Relaxed surfaces of SnHfN2 (R-3m)

Miller indices refer to the conventional cell with roughly a = 3.3 Å, c = 16.8 Å. A slab's termination, or an adsorbate's site, needn't be the most stable one. Unless it was free, the lattice is the bulk crystal's, which may come from another functional.

A (1 0 -1 10) slab (7 Hf, 14 N and 7 Sn atoms), relaxed in r2SCAN with the first 10 atoms held:
28
Lattice="3.2788 0 0 0 11.2164 0 0 0 25.0733" pbc="T T F"
Sn 0 0 11.013
Hf 1.639 5.608 11.013
N 0 4.19 11.479
N 1.639 9.422 12.071
Sn 1.639 2.396 12.537
Hf 0 8.004 12.537
N 1.639 6.586 13.002
N 0 0.602 13.594
Sn 0 4.792 14.06
Hf 1.639 10.4 14.06
N 0 2.023 7.647
Hf 1.639 0.947 8.144
Sn 0 6.224 8.276
N 0 10.489 8.853
N 1.639 4.801 8.958
Sn 1.639 8.947 9.023
Hf 0 3.249 9.381
N 1.639 1.945 9.908
N 0 6.982 10.5
N 0 9.027 14.573
N 1.639 2.847 15.165
Hf 0 1.543 15.692
Sn 1.639 7.062 16.051
N 1.639 11.208 16.116
N 0 5.519 16.22
Sn 0 9.784 16.797
Hf 1.639 3.845 16.929
N 0 2.769 17.426
